Relaxed structures: amorphous SiO2/HfO2 with an oxide layer of 50% Al and 50% Te

Each slab has the added oxide between SiO2 below and HfO2 above. Learned potentials melted, quenched and relaxed it. DFT then relaxed only its middle, for up to 12 steps.

A slab (Al4Hf24O110Si24Te4), relaxed in r2SCAN:
166
Lattice="10.5 0 0 0 10.5 0 0 0 29" pbc="T T F"
O 7.251 0.693 5.125
O 4.544 0.043 5.209
O 0.292 7.362 5.156
O 9.718 9.804 5.241
O 1.915 9.595 5.281
O 3.735 7.748 5.35
O 5.562 2.706 5.599
O 0.119 4.393 5.574
Si 0.486 8.895 5.725
Si 3.477 9.357 5.731
Si 5.759 1.071 5.762
Si 8.717 0.44 5.857
O 9.642 1.796 5.855
O 4.323 5.068 5.855
Si 0.344 5.976 6.052
Si 3.5 6.407 6.312
Si 5.507 4.121 6.471
O 1.92 6.02 6.53
Si 10.071 3.192 6.568
O 6.832 5.11 6.602
O 9.479 6.137 6.982
O 8.721 3.647 7.333
O 8.28 10.356 7.328
O 5.866 0.78 7.358
O 0.529 8.757 7.36
O 3.595 9.379 7.359
Si 8.234 5.179 7.469
O 4.152 6.838 7.739
O 6.113 8.684 7.745
O 0.654 3.058 7.784
O 5.189 3.599 7.979
Si 6.819 10.139 8.012
Si 4.563 8.34 8.163
O 0.574 0.648 8.356
O 2.933 2.105 8.6
Si 0.458 9.596 8.732
Si 1.318 2.044 8.798
O 7.898 5.481 9.02
Si 4.293 2.835 9.139
O 9.688 9.029 9.55
O 1.734 9.285 9.644
O 7.095 10.373 9.581
O 1.956 6.434 9.692
O 4.323 8.728 9.711
O 5.09 1.738 10.061
O 0.929 2.594 10.278
O 3.845 3.92 10.278
Si 7.846 4.7 10.432
O 8.882 3.44 10.471
Si 3.03 9.249 10.555
O 6.348 4.243 10.784
O 4.491 6.266 11.086
Si 9.61 8.714 11.13
O 3.257 0.224 11.16
Si 10.306 3.236 11.244
Si 7.219 10.165 11.168
Si 4.887 4.709 11.255
Si 4.659 0.966 11.438
Te 2.532 6.388 11.372
O 8.014 8.774 11.496
O 8.235 5.716 11.618
O 10.272 7.326 11.614
O 2.789 8.246 11.81
O 5.75 10.309 11.796
O 0.148 4.702 11.885
O 10.383 9.966 11.853
O 8.124 0.785 11.953
Si 9.667 5.969 12.309
O 10.226 2.161 12.465
Si 9.611 0.685 12.586
O 4.506 1.892 12.73
O 4.595 4.439 12.833
Si 4.471 3.128 13.786
O 9.543 6.191 13.858
O 9.649 0.25 14.177
O 1.153 8.445 14.557
O 3.102 3.113 14.654
O 5.744 3.073 14.777
O 2.003 0.482 15.022
O 3.816 8.26 15.32
Al 9.226 5.588 15.445
Te 2.053 7.043 15.423
O 9.138 3.882 15.482
Te 0.426 10.123 15.459
Te 5.442 7.342 15.633
Al 2.735 1.898 15.82
Al 5.908 2.12 16.174
O 4.414 5.871 16.197
O 0.289 6.231 16.224
O 7.77 6.308 16.226
O 4.341 1.255 16.336
O 0.085 1.456 16.349
Al 9.085 2.421 16.266
O 7.559 1.481 16.376
O 2.212 7.482 17.343
O 5.718 7.716 17.544
O 2.323 2.315 17.653
O 5.84 2.5 17.98
O 9.22 2.458 18.112
O 9.346 7.62 18.144
O 2.311 5.115 18.172
O 9.308 5.101 18.179
Hf 7.646 6.363 18.197
O 2.266 10.385 18.179
O 5.819 10.444 18.242
O 5.84 5.24 18.312
Hf 4.041 6.223 18.251
Hf 0.489 6.342 18.286
O 9.287 10.427 18.26
Hf 4.039 1.107 18.373
Hf 0.542 1.161 18.398
Hf 7.555 1.131 18.514
O 3.985 7.838 19.506
Hf 2.309 3.756 19.633
Hf 5.769 8.998 19.611
Hf 9.296 8.962 19.627
Hf 5.827 3.77 19.662
Hf 9.277 3.786 19.687
O 0.737 7.827 19.702
O 7.399 7.846 19.657
Hf 2.302 9.051 19.678
O 0.629 2.582 19.785
O 4.003 2.583 19.759
O 7.511 2.554 19.951
O 0.541 5.095 20.088
O 4.029 5.098 20.087
O 7.603 5.082 20.103
O 0.553 10.348 20.109
O 4.041 10.338 20.115
O 7.544 10.301 20.137
O 2.302 3.941 21.77
O 5.801 3.939 21.768
O 9.299 3.942 21.771
O 2.303 9.192 21.767
O 5.8 9.188 21.769
O 9.299 9.191 21.766
O 2.302 1.218 21.963
O 5.801 1.215 21.963
O 9.3 1.218 21.962
O 2.3 6.467 21.961
O 5.801 6.464 21.963
O 9.3 6.466 21.962
Hf 0.55 0.104 22.25
Hf 4.05 0.101 22.254
Hf 7.55 0.101 22.253
Hf 0.549 5.352 22.254
Hf 4.049 5.35 22.251
Hf 7.549 5.35 22.254
Hf 2.302 7.937 23.35
Hf 9.301 7.937 23.35
Hf 2.302 2.687 23.354
Hf 5.801 2.686 23.352
Hf 9.301 2.686 23.353
Hf 5.801 7.934 23.352
O 0.55 3.98 23.727
O 4.051 3.978 23.725
O 7.548 3.977 23.726
O 0.55 9.23 23.719
O 4.05 9.227 23.726
O 7.551 9.228 23.725
O 0.551 1.539 23.778
O 4.051 1.537 23.78
O 7.551 1.537 23.779
O 0.551 6.79 23.778
O 4.05 6.786 23.776
O 7.551 6.787 23.779

A slab (Al4Hf24O110Si24Te4), relaxed in r2SCAN:
166
Lattice="10.5 0 0 0 10.5 0 0 0 29" pbc="T T F"
O 6.674 5.241 5.076
O 9.338 4.465 5.217
O 5.724 2.921 5.32
O 8.583 6.984 5.306
O 5.652 0.36 5.45
O 3.814 4.537 5.531
O 0.122 8.522 5.548
O 7.84 9.416 5.544
O 0.932 2.723 5.593
Si 8.158 5.497 5.706
O 5.369 8.294 5.696
O 1.144 0.239 5.791
Si 5.435 4.437 5.775
O 3.397 1.702 5.883
O 3.029 6.829 5.912
Si 9.041 8.372 5.962
Si 5.002 1.686 6.066
Si 6.322 9.556 6.11
Si 0.051 3.935 6.171
Si 1.845 1.586 6.293
O 1.177 5.092 6.393
O 2.973 9.179 6.437
Si 1.333 9.261 6.394
Si 2.759 5.348 6.494
Si 4.019 7.942 6.528
O 5.596 4.886 7.337
O 8.157 5.403 7.333
O 5.412 1.902 7.612
O 9.838 3.473 7.565
O 8.956 8.503 7.584
O 6.14 9.698 7.728
O 1.737 1.59 7.913
O 4.577 7.365 7.965
O 0.969 8.95 7.951
O 3.217 5.222 8.077
O 7.747 0.861 8.226
Si 8.679 4.283 8.384
Si 4.744 5.787 8.39
O 9.903 0.354 8.646
Si 6.643 1.971 8.646
Si 9.995 9.21 8.596
O 7.448 3.324 8.842
Si 6.855 10.24 9.048
Si 0.682 1.261 9.127
O 9.266 5.052 9.648
O 6.072 0.97 9.876
O 0.133 2.636 9.869
O 5.195 5.513 9.877
O 7.356 9.077 10.021
O 9.909 8.596 10.062
O 1.464 0.515 10.373
Si 8.569 8.534 10.986
Al 8.652 5.389 11.241
Te 0.839 3.651 11.334
Si 5.638 5.245 11.417
O 7.113 4.704 11.528
O 8.437 7.074 11.551
Si 1.484 0.67 11.987
O 4.675 4.1 12.068
O 9.906 4.455 12.136
O 5.374 6.67 12.144
O 8.702 9.665 12.14
O 0.759 2.095 12.419
O 4.137 9.033 12.365
O 3.012 0.92 12.472
O 0.734 10.009 12.811
Te 4.717 0.286 12.947
Si 4.91 7.802 13.156
Si 9.707 9.747 13.393
Si 4.427 3.822 13.648
O 2.893 4.176 13.913
O 6.127 8.583 13.892
O 4.763 2.27 14.102
O 3.816 7.146 14.183
O 9.666 8.352 14.227
O 9.275 0.435 14.394
O 5.465 4.675 14.575
O 4.402 10.405 14.809
O 8.1 4.497 15.182
O 0.481 4.24 15.505
Al 2.17 4.191 15.483
Al 6.126 9.123 15.56
Si 6.6 4.452 15.713
Si 9.317 8.233 15.82
Te 3.224 7.714 15.934
Te 10.438 0.908 15.972
Hf 4.747 1.573 16.119
Al 9.539 4.934 16.07
O 7.767 8.702 16.19
O 2.943 2.758 16.312
O 2.674 5.855 16.308
O 9.655 6.733 16.311
O 9.096 2.118 16.443
O 4.994 8.05 16.426
O 6.266 2.96 16.48
O 10.206 9.459 16.543
O 6.214 0.088 16.612
O 6.481 5.6 16.848
O 3.871 1.027 17.94
O 0.869 1.132 17.87
O 8.979 4.452 17.889
Hf 7.831 2.452 18.097
O 3.134 7.605 18.121
O 1.13 4.125 18.177
Hf 7.461 9.683 18.212
O 8.838 0.59 18.274
O 3.668 4.256 18.316
Hf 2.352 2.467 18.4
Hf 2.296 5.774 18.426
Hf 7.48 5.881 18.523
O 8.292 7.777 18.502
O 6.53 1.167 19.012
O 6.67 3.927 19.085
O 5.771 9.219 19.21
O 0.639 6.243 19.48
O 5.807 6.303 19.576
O 0.622 9.382 19.629
Hf 4.769 0.591 19.694
Hf 10.291 0.683 19.683
Hf 10.202 4.213 19.675
Hf 4.41 7.847 19.685
Hf 4.917 4.399 19.794
Hf 9.892 7.882 19.796
O 8.88 2.603 19.943
O 0.959 2.448 20.027
O 3.782 2.45 20.134
O 8.742 5.847 20.23
O 3.377 5.984 20.207
O 3.489 9.556 20.259
O 8.614 9.559 20.254
O 4.662 0.745 21.844
O 9.913 0.754 21.849
O 4.656 4.248 21.84
O 9.907 4.262 21.846
O 4.663 7.744 21.847
O 9.915 7.768 21.856
O 2.132 0.752 22.041
O 7.382 0.752 22.045
O 2.126 4.251 22.032
O 7.379 4.258 22.039
O 2.133 7.754 22.044
O 7.385 7.756 22.051
Hf 3.243 2.502 22.321
Hf 8.492 2.507 22.326
Hf 3.246 6.001 22.323
Hf 8.497 6.006 22.335
Hf 3.248 9.502 22.328
Hf 8.501 9.507 22.34
Hf 5.908 0.75 23.432
Hf 0.659 0.755 23.434
Hf 0.658 4.255 23.429
Hf 5.904 4.251 23.427
Hf 5.91 7.749 23.436
Hf 0.664 7.756 23.439
O 4.607 2.502 23.798
O 9.858 2.514 23.8
O 4.611 5.994 23.801
O 9.866 6.011 23.809
O 4.613 9.498 23.805
O 9.864 9.514 23.82
O 1.802 2.506 23.851
O 7.049 2.503 23.851
O 1.808 6.001 23.85
O 7.054 5.999 23.86
O 1.808 9.507 23.856
O 7.054 9.503 23.862

A slab (Al4Hf24O110Si24Te4), relaxed in r2SCAN:
166
Lattice="10.5 0 0 0 10.5 0 0 0 29" pbc="T T F"
O 9.456 5.36 5.142
O 4.896 7.964 5.137
O 6.75 5.894 5.163
O 4.37 0.25 5.438
O 0.571 7.324 5.438
O 1.628 4.806 5.524
O 2.514 9.02 5.539
O 4.18 5.397 5.596
Si 5.356 6.507 5.756
O 6.089 2.103 5.904
O 3.513 2.834 5.883
Si 0.357 5.767 5.877
Si 4.083 9.208 5.862
O 0.042 10.028 5.892
Si 8.049 5.33 5.968
Si 1.043 8.726 6.098
Si 3.06 4.377 6.196
Si 4.574 1.642 6.256
O 7.927 3.803 6.477
O 8.487 1.21 6.673
Si 7.349 2.369 6.885
Si 9.803 0.37 7.096
O 8.207 6.273 7.289
O 5.62 6.753 7.339
O 4.476 9.098 7.443
O 0.142 5.611 7.498
O 1.114 8.47 7.69
O 0.369 1.413 7.8
O 2.906 4.525 7.82
O 4.504 1.344 7.861
O 9.441 9.755 8.225
Si 4.758 7.742 8.276
O 6.78 2.412 8.421
Si 9.351 6.058 8.403
O 3.315 7.041 8.443
Si 0.017 8.71 8.848
O 2.355 2.49 9.11
Si 3.057 5.54 9.101
Si 0.82 2.001 9.223
O 9.691 7.391 9.242
Si 3.739 1.652 9.262
O 10.183 3.095 9.415
O 8.727 5.098 9.505
O 5.504 8.142 9.63
O 4.419 5.244 9.94
O 3.18 0.268 9.989
Si 6.502 2.263 9.99
O 4.864 2.58 10.033
O 0.942 9.096 10.109
O 1.802 5.421 10.2
Si 9.163 3.835 10.383
O 0.748 1.057 10.536
O 6.463 0.833 10.734
O 7.783 3.035 10.742
Si 1.786 10.319 10.769
O 6.75 5.567 11.219
Si 5.517 8.266 11.242
Si 5.11 5.509 11.394
O 10.145 4.366 11.6
Si 1.282 4.779 11.641
O 7.098 8.274 11.687
O 4.874 9.591 11.827
O 4.701 7.015 11.857
Si 5.548 0.531 12.076
O 2.155 3.522 12.085
Te 8.05 6.665 12.101
O 1.971 9.882 12.292
O 4.398 1.551 12.452
O 4.78 4.419 12.465
Al 3.726 3.101 12.773
O 1.327 5.897 12.9
O 6.665 0.456 13.228
O 7.636 6.556 13.85
Si 2.046 10.117 13.902
O 1.801 1.209 14.123
O 3.661 3.235 14.546
O 3.348 9.443 14.541
Te 9.247 2.275 14.574
Si 7.101 0.227 14.746
Te 9.652 8.437 14.73
O 0.742 9.426 14.659
O 8.613 10.104 14.65
Te 1.403 5.308 14.774
O 9.035 4.083 15.001
O 7.528 1.762 15.298
Al 2.602 2.081 15.373
O 3.068 5.916 15.353
O 0.365 6.677 15.519
O 6.015 10.064 15.665
O 6.322 4.676 15.805
O 10.297 1.91 16.048
Al 4.299 9.825 15.962
Hf 4.452 4.43 16.096
O 3.503 0.888 16.264
Al 7.961 4.586 16.328
O 9.324 8.406 16.553
O 2.436 3.176 16.778
O 4.238 8.735 17.387
O 8.661 5.739 17.517
O 8.146 3.278 17.622
O 5.004 3.148 17.69
O 4.441 5.696 17.711
O 1.431 8.377 17.801
O 8.306 0.621 17.935
O 1.429 5.824 17.878
Hf 10.265 7.083 17.853
O 1.339 0.812 18.014
O 5.033 0.679 18.147
Hf 10.023 1.715 18.067
Hf 3.265 1.769 18.133
Hf 3.078 7.219 18.143
Hf 6.656 1.892 18.294
O 10.315 3.357 19.131
O 6.633 8.632 19.22
Hf 8.305 4.679 19.32
O 9.916 8.536 19.254
Hf 1.438 4.553 19.419
Hf 4.923 4.575 19.367
Hf 4.908 9.592 19.358
Hf 1.356 9.742 19.351
Hf 8.259 9.694 19.433
O 3.081 3.359 19.454
O 6.641 3.301 19.678
O 3.153 8.505 19.7
O 3.082 0.53 19.822
O 10.101 0.55 19.838
O 6.636 5.77 19.782
O 10.072 5.856 19.779
O 6.712 0.627 19.927
O 3.152 5.883 19.866
O 1.368 4.683 21.488
O 4.875 4.684 21.49
O 8.369 4.68 21.491
O 1.368 9.933 21.487
O 4.878 9.933 21.489
O 8.369 9.931 21.492
O 1.368 1.957 21.68
O 4.87 1.958 21.682
O 8.367 1.956 21.688
O 1.37 7.208 21.68
O 4.872 7.208 21.683
O 8.371 7.207 21.685
Hf 3.12 0.844 21.971
Hf 6.619 0.841 21.977
Hf 10.118 0.842 21.974
Hf 3.121 6.094 21.971
Hf 6.621 6.091 21.975
Hf 10.119 6.092 21.973
Hf 1.369 3.428 23.069
Hf 4.87 3.428 23.072
Hf 8.369 3.427 23.075
Hf 1.372 8.678 23.07
Hf 4.874 8.678 23.072
Hf 8.372 8.677 23.074
O 3.119 4.72 23.441
O 6.619 4.718 23.448
O 10.118 4.72 23.446
O 3.121 9.97 23.44
O 10.12 9.97 23.447
O 3.118 2.28 23.495
O 6.617 2.277 23.502
O 10.12 2.279 23.499
O 3.121 7.53 23.497
O 6.622 7.527 23.501
O 10.123 7.529 23.497
O 6.62 9.968 23.45

A slab (Al4Hf24O110Si24Te4), relaxed in r2SCAN:
166
Lattice="10.5 0 0 0 10.5 0 0 0 29" pbc="T T F"
O 3.771 7.743 5.107
O 9.585 5.311 5.21
O 9.465 2.635 5.333
O 9.933 0.17 5.385
O 1.26 6.575 5.384
O 5.697 9.625 5.387
O 1.648 9.165 5.484
O 7.476 1.032 5.747
Si 2.315 7.725 5.803
O 9.752 8.157 5.763
Si 10.224 6.617 5.948
O 6.062 6.858 5.878
Si 5.131 8.196 5.894
Si 9.016 1.282 6.101
O 4.958 1.707 6.084
Si 9.757 3.975 6.138
Si 0.182 9.459 6.101
Si 6.038 0.501 6.21
O 5.662 4.224 6.452
O 0.708 3.971 6.855
Si 4.71 3.021 7.022
O 3.136 3.356 7.05
Si 5.891 5.716 7.052
O 8.655 4.036 7.327
O 2.402 7.455 7.413
O 9.818 6.382 7.52
O 4.741 8.423 7.464
O 9.345 1.273 7.722
O 0.458 9.829 7.676
O 6.136 0.165 7.77
Si 1.774 3.389 7.92
O 4.539 5.926 7.943
O 7.151 5.95 8.041
Si 8.667 5.42 8.161
Si 3.788 7.325 8.22
O 1.317 1.88 8.351
Si 0.189 0.711 8.51
O 5.104 2.772 8.566
O 1.836 4.447 9.107
Si 6.683 10.463 9.24
O 8.091 9.668 9.587
O 8.976 5.058 9.72
O 3.538 7.61 9.771
O 6.729 1.414 9.984
O 0.176 0.443 10.126
Si 5.414 2.337 10.05
O 5.829 9.398 10.181
O 4.123 1.509 10.568
Si 1.679 4.874 10.641
O 1.425 6.462 10.826
Si 7.276 9.053 10.921
Si 2.486 7.67 10.982
O 5.568 3.606 11.055
O 1.65 9.019 11.071
Si 9.337 4.555 11.213
O 0.409 4.094 11.27
O 3.125 4.607 11.265
O 7.574 7.529 11.337
Si 0.942 10.418 11.474
O 8.436 3.333 11.821
O 2.1 0.903 12.022
Si 3.669 1.268 12.119
Si 4.361 3.988 12.067
O 7.465 9.998 12.182
O 9.197 5.756 12.271
O 3.407 7.547 12.352
Si 8.282 7.011 12.708
O 10.459 10.253 12.752
O 4.651 0.274 12.855
O 3.821 2.719 12.883
O 4.958 5.169 13.039
Al 6.332 0.123 13.319
O 9.353 8.019 13.361
Te 8.642 2.538 13.611
O 6.936 1.785 13.77
O 2.375 5.437 13.846
Te 3.884 6.493 13.837
O 7.227 6.612 13.858
Si 9.803 9.432 14.013
O 6.066 9.25 14.397
O 8.255 4.087 14.608
O 8.593 10.265 14.676
Te 0.715 5.852 15.128
O 0.353 9.039 15.213
Hf 7.693 5.762 15.576
O 0.776 4.083 15.657
O 9.531 1.868 15.974
Te 5.246 9.074 16.038
O 2.095 6.48 16.261
O 9.548 6.165 16.397
O 6.385 7.672 16.545
Hf 8.239 0.519 16.553
O 6.191 0.115 16.691
O 6.326 5.114 16.727
Al 10.425 3.063 16.819
Al 0.194 9.083 16.949
O 9.014 9.471 17.429
O 9.344 3.905 17.947
O 1.243 10.145 17.892
O 1.113 2.426 17.977
O 7.458 1.742 18.076
O 0.608 7.719 18.085
O 4.266 7.654 18.086
O 4.415 2.201 18.213
Hf 5.893 6.275 18.331
Hf 2.519 6.521 18.289
O 4.227 10.317 18.25
Al 5.827 0.935 18.478
O 7.867 6.949 18.515
Hf 2.605 1.024 18.591
Hf 9.679 6.033 18.64
O 3.973 5.183 18.721
O 1.141 5.199 18.855
O 6.367 4.566 19.439
O 6.341 9.914 19.433
Hf 7.947 3.195 19.548
Hf 0.562 3.439 19.727
Hf 4.571 3.505 19.684
Hf 7.999 8.742 19.686
Hf 4.377 8.91 19.717
Hf 0.785 9.046 19.796
O 9.549 9.922 19.971
O 2.564 2.505 20.112
O 5.932 7.469 20.144
O 2.552 7.561 20.066
O 2.532 10.195 20.125
O 6.08 2.091 20.153
O 9.592 2.14 20.176
O 9.398 4.73 20.155
O 9.731 7.423 20.194
O 0.828 3.348 21.807
O 4.334 3.347 21.801
O 7.832 3.348 21.804
O 0.833 8.598 21.817
O 4.335 8.599 21.818
O 7.836 8.601 21.819
O 0.832 0.821 22.005
O 4.333 0.819 22.004
O 7.833 0.82 22.012
O 0.834 6.072 22.005
O 4.334 6.073 22.001
O 7.833 6.075 22.006
Hf 2.583 1.937 22.288
Hf 6.083 1.935 22.289
Hf 9.582 1.938 22.293
Hf 2.584 7.19 22.298
Hf 6.083 7.19 22.298
Hf 9.584 7.191 22.299
Hf 0.833 4.601 23.392
Hf 4.333 4.6 23.386
Hf 7.831 4.599 23.39
Hf 0.833 9.855 23.4
Hf 4.332 9.854 23.401
Hf 7.833 9.852 23.404
O 2.583 0.504 23.822
O 6.079 0.501 23.825
O 9.584 0.503 23.826
O 2.584 3.308 23.757
O 6.082 3.306 23.758
O 9.579 3.308 23.765
O 2.585 5.748 23.819
O 6.081 5.747 23.819
O 9.583 5.748 23.819
O 2.583 8.56 23.771
O 6.084 8.558 23.773
O 9.586 8.56 23.775

A slab (Al4Hf24O110Si24Te4), relaxed in r2SCAN:
166
Lattice="10.5 0 0 0 10.5 0 0 0 29" pbc="T T F"
O 0.125 0.099 5.203
O 0.422 7.996 5.261
O 2.744 9.601 5.41
O 8.546 9.056 5.507
O 8.246 1.367 5.627
Si 1.164 9.407 5.669
O 7.656 3.997 5.812
O 8.871 6.288 5.77
Si 9.131 0.048 5.91
Si 9.46 7.758 5.99
O 6.388 6.367 6.347
O 4.395 0.877 6.36
O 4.925 8.612 6.425
Si 7.702 5.45 6.546
Si 7.792 2.586 6.617
Si 3.871 9.848 6.595
O 3.899 6.18 7.067
Si 5.206 7.167 7.108
O 3.931 3.467 7.171
O 6.352 2.299 7.271
O 1.158 9.436 7.28
Si 4.771 2.083 7.403
O 9.299 10.493 7.539
O 9.624 7.905 7.626
O 8.867 2.793 7.828
Si 3.706 4.853 8.003
Si 10.282 9.322 8.087
O 7.91 5.144 8.152
O 3.472 9.816 8.182
O 2.251 5.004 8.702
O 5.641 7.363 8.673
O 4.45 1.598 8.916
Si 8.786 3.986 8.939
O 10.24 4.617 9.21
O 4.762 5.018 9.269
Si 4.016 0.147 9.472
O 1.359 2.582 9.748
Si 1.23 4.176 9.669
O 0.017 9.276 9.657
Si 5.318 6.413 9.913
O 5.433 10.066 10.073
O 8.303 3.365 10.373
O 8.188 10.201 10.376
O 2.897 0.323 10.607
O 6.744 6.281 10.642
Si 9.676 9.796 10.94
Al 1.486 1.358 10.973
Si 6.714 10.482 10.958
O 1.538 4.753 11.146
O 4.322 7.036 11.085
O 6.646 1.557 11.386
O 0.023 0.54 11.485
Si 7.489 2.901 11.703
O 6.504 4.137 12.008
O 9.453 8.552 11.972
Si 6.936 5.692 12.12
O 6.579 9.575 12.301
O 2.161 2.1 12.499
O 8.446 6.069 12.529
Si 1.546 5.357 12.602
O 0.588 6.668 12.624
Si 4.304 6.784 12.7
Si 9.576 7.214 12.875
O 3.055 5.809 13.017
Te 3.646 1.202 13.098
O 5.785 6.269 13.123
O 8.23 2.741 13.168
O 2.623 10.05 13.211
O 1.019 4.283 13.686
O 4.167 7.983 13.833
Si 7 9.839 13.822
O 8.519 10.435 13.937
O 9.451 7.502 14.437
O 5.942 0.38 14.453
Te 2.147 8.786 14.517
O 6.903 8.425 14.619
Si 7.965 3.385 14.668
O 6.536 4.124 14.807
O 9.2 4.433 14.93
O 0.588 9.827 14.899
O 3.6 1.633 14.959
Si 0.306 4.359 15.126
Te 9.558 0.368 15.495
Al 8.285 7.698 15.689
Hf 5.149 7.874 15.737
O 3.437 9.405 15.847
O 8 2.304 15.886
O 0.947 5.599 15.917
O 0.578 2.953 15.965
Al 5.885 5.077 16.078
O 4.368 6.017 16.067
Hf 5.004 0.608 16.203
O 6.85 6.613 16.235
O 8.668 9.416 16.407
O 5.89 9.433 16.779
O 9.199 7.003 17.12
O 1.254 0.591 17.206
Te 1.916 2.353 17.222
Al 0.361 6.63 17.194
O 1.661 7.82 17.308
O 6.442 4.385 17.633
O 6.307 1.196 17.665
O 3.757 0.717 17.869
O 8.97 0.99 17.9
O 3.758 4.312 17.932
O 9.019 4.329 17.912
Hf 3.026 6.125 17.922
O 4.211 7.856 17.866
Hf 7.793 2.696 18.061
Hf 2.506 9.526 18.186
Hf 7.566 9.898 18.245
Hf 7.751 6.044 18.322
O 1.052 5.611 18.532
O 7.162 7.966 18.547
O 0.882 2.644 18.82
Hf 10.247 0.755 19.516
Hf 4.981 1.067 19.514
Hf 5.017 4.285 19.485
Hf 10.244 4.386 19.515
O 1.107 9.871 19.459
O 6.322 2.695 19.588
O 6.151 6.02 19.629
Hf 5.328 7.968 19.582
O 6.15 9.901 19.683
O 3.641 6.186 19.831
O 9.028 2.653 19.903
O 8.953 5.918 19.919
O 3.702 9.537 19.876
O 8.818 9.895 19.866
O 3.751 2.628 19.996
O 4.851 0.891 21.587
O 10.104 0.892 21.598
O 4.851 4.398 21.592
O 10.103 4.395 21.599
O 4.851 7.891 21.589
O 10.104 7.889 21.598
O 2.324 0.891 21.785
O 7.576 0.892 21.788
O 2.322 4.395 21.779
O 7.577 4.393 21.789
O 2.321 7.888 21.785
O 7.575 7.893 21.791
Hf 3.441 2.644 22.066
Hf 8.693 2.642 22.079
Hf 3.442 6.142 22.071
Hf 8.693 6.144 22.082
Hf 3.439 9.64 22.068
Hf 8.691 9.643 22.081
Hf 0.859 0.89 23.179
Hf 6.102 0.891 23.173
Hf 0.859 4.391 23.18
Hf 6.105 4.393 23.176
Hf 0.857 7.889 23.183
Hf 6.101 7.892 23.177
O 4.809 2.643 23.541
O 4.807 6.151 23.55
O 4.808 9.643 23.541
O 2.006 2.644 23.596
O 7.25 2.642 23.6
O 10.063 2.642 23.553
O 2.006 6.137 23.603
O 7.249 6.141 23.604
O 10.061 6.148 23.559
O 2.007 9.639 23.602
O 7.25 9.643 23.604
O 10.064 9.644 23.552
